Relaxed point defects in Ga2GeI8 (C2/m)

Each is one defect in a periodic cell, named by the atoms that it adds and removes. Nearby atoms may have rearranged, and its site needn't be the most stable one. Unless it was free, the lattice is the bulk crystal's, which may come from another functional.

One interstitial Ca atom (CaGa10Ge5I40, charge +2), relaxed in r2SCAN+rVV10:
56
Lattice="-7.6155 4.3276 6.8038 -7.3386 -12.9827 -0.063 6.7849 4.3276 13.7966" pbc="T T T"
I -4.788 -4.376 1.567
I -8.689 -10.942 1.651
I -5.058 -8.692 1.723
I -1.347 -2.085 1.735
Ga -2.694 -0.022 2.484
Ga -5.107 -4.473 4.073
I -6.395 -2.315 4.921
I -9.951 -8.641 5.028
I -6.382 -6.463 5.05
I -6.241 -10.913 5.109
I -2.702 -4.386 5.051
I -2.692 0.185 5.13
Ge -7.839 -4.447 6.762
Ca -3.949 -2.158 6.832
Ge -0.05 0.12 6.906
I -8.981 -6.4 8.49
I -5.197 -4.498 8.536
I -8.967 -2.322 8.48
I -5.106 4.308 8.497
I -5.286 -8.664 8.58
I -1.578 -6.601 8.591
I 2.324 0.002 8.575
I -5.181 0.074 8.621
I -1.499 2.147 8.616
I -1.509 -2.008 8.745
Ga -10.328 -4.344 9.421
Ga -2.926 -8.653 9.457
Ga -2.777 0.16 9.597
Ga -5.17 4.343 11.047
Ga -5.203 -4.298 11.182
Ga 2.106 0.02 11.165
I -2.82 -4.293 11.935
I -6.549 -2.234 11.933
I -2.824 4.362 11.941
I -3.073 -8.646 12.029
I -6.55 -6.361 11.953
I -10.408 -4.299 11.972
I 0.773 -2.041 12.017
I 0.762 2.057 12.031
I -6.537 2.325 11.988
I -3.103 0.047 12.101
Ge -0.588 -8.648 13.688
Ge -7.865 -4.326 13.713
Ge -0.555 -0.004 13.732
I -5.377 -4.334 15.371
I -1.872 -2.064 15.438
I -1.847 6.623 15.434
I -5.58 -0.018 15.455
I -1.882 2.036 15.45
I 1.708 4.3 15.528
Ga -3.215 -0.025 16.305
Ga -5.524 -4.324 17.944
I -6.887 -2.29 18.829
I -3.147 4.353 18.819
I -3.427 -0.014 18.895
I 0.461 6.609 18.873

One interstitial Ca atom (CaGa10Ge5I40), relaxed in r2SCAN+rVV10:
56
Lattice="-7.6155 4.3276 6.8038 -7.3386 -12.9827 -0.063 6.7849 4.3276 13.7966" pbc="T T T"
I -8.648 -10.964 1.619
I -5.042 -8.743 1.68
I -4.717 -4.46 1.655
I -1.315 -2.069 1.787
Ga -2.691 -0.025 2.49
Ga -5 -4.482 4.131
I -6.056 -11.004 4.947
I -9.982 -8.589 4.944
I -6.373 -2.376 4.935
I -2.726 0.243 5.098
I -6.237 -6.506 5.159
I -2.652 -4.246 5.213
Ge -7.773 -4.473 6.774
Ge -7.577 4.273 6.797
Ca -4.006 -1.967 6.995
Ge -0.173 0.272 7.032
I -1.1 2.574 8.089
I -5.864 -0.072 8.343
I -5.037 4.178 8.423
I -8.951 -6.457 8.488
I -8.92 -2.401 8.548
I -5.161 -8.741 8.589
I -1.512 -6.618 8.561
I -5.114 -4.529 8.555
I 2.279 -0.07 8.601
I -1.682 -1.46 8.852
Ga -10.317 -4.407 9.388
Ga -2.823 -8.685 9.456
Ga -3.388 1.22 9.737
Ga -5.159 4.165 11.023
Ga -5.144 -4.302 11.168
Ga 2.027 -0.037 11.176
I -2.743 4.158 11.813
I -6.495 -6.381 11.928
I -2.763 -4.349 11.922
I -6.517 -2.258 11.932
I 0.605 1.985 11.908
I -6.456 2.157 11.929
I -3.019 -8.699 12.021
I -10.362 -4.377 11.954
I 0.717 -2.105 12.04
I -3.134 -0.237 12.407
Ge -0.785 -0.067 13.649
Ge -7.833 -4.349 13.658
I -5.354 -4.318 15.303
I -1.79 6.565 15.399
I -1.907 2.034 15.528
I 1.731 4.255 15.457
I -1.806 -2.088 15.618
I -5.626 -0.064 15.632
Ga -3.215 -0.043 16.337
Ga -5.546 -4.299 17.873
I -6.892 -2.298 18.841
I 0.489 6.612 18.795
I -3.243 4.353 18.909
I -3.377 -0.003 18.959

One interstitial Ca atom (CaGa10Ge5I40, charge +1, atomic moments summing to 0.7 μB), loosely relaxed in r2SCAN+rVV10:
56
Lattice="-7.6155 4.3276 6.8038 -7.3386 -12.9827 -0.063 6.7849 4.3276 13.7966" pbc="T T T"
I -8.675 -10.967 1.629
I -4.782 -4.377 1.623
I -5.049 -8.687 1.702
I -1.325 -2.093 1.749
Ga -2.691 -0.041 2.494
Ga -5.055 -4.432 4.115
I -6.128 -10.942 5.032
I -9.973 -8.604 4.974
I -6.387 -2.297 4.975
I -6.33 -6.447 5.091
I -2.677 -4.306 5.144
I -2.7 0.23 5.115
Ge -7.809 -4.442 6.77
Ca -3.95 -2.053 6.947
Ge -0.092 0.22 6.946
I -1.304 2.415 8.277
I -5.107 4.28 8.44
I -5.253 -8.697 8.548
I -8.977 -6.409 8.488
I -5.166 -4.515 8.55
I -8.933 -2.32 8.513
I -1.558 -6.629 8.564
I 2.307 -0.009 8.59
I -5.337 0.101 8.608
I -1.477 -1.854 8.741
Ga -2.906 -8.684 9.431
Ga -10.316 -4.343 9.396
Ga -2.811 0.501 9.673
Ga -5.198 4.231 11.012
Ga -5.172 -4.319 11.182
Ga 2.052 -0.003 11.173
I -2.816 4.178 11.838
I -6.525 -6.391 11.936
I -2.786 -4.339 11.925
I -6.531 -2.265 11.945
I 0.643 2.022 11.948
I -3.07 -8.697 11.999
I -10.378 -4.334 11.953
I -6.556 2.26 11.966
I 0.734 -2.061 12.05
I -3.156 -0.122 12.317
Ge -7.857 -4.354 13.681
Ge -0.707 -0.023 13.699
I -5.376 -4.339 15.337
I -1.848 6.578 15.39
I -1.869 -2.072 15.531
I -1.892 2.039 15.527
I 1.722 4.271 15.495
I -5.627 -0.014 15.558
Ga -3.24 -0.024 16.337
Ga -5.544 -4.327 17.907
I -6.899 -2.306 18.824
I 0.464 6.594 18.832
I -3.417 -0.014 18.94
I -3.213 4.361 18.869
Ge -0.843 8.623 20.566
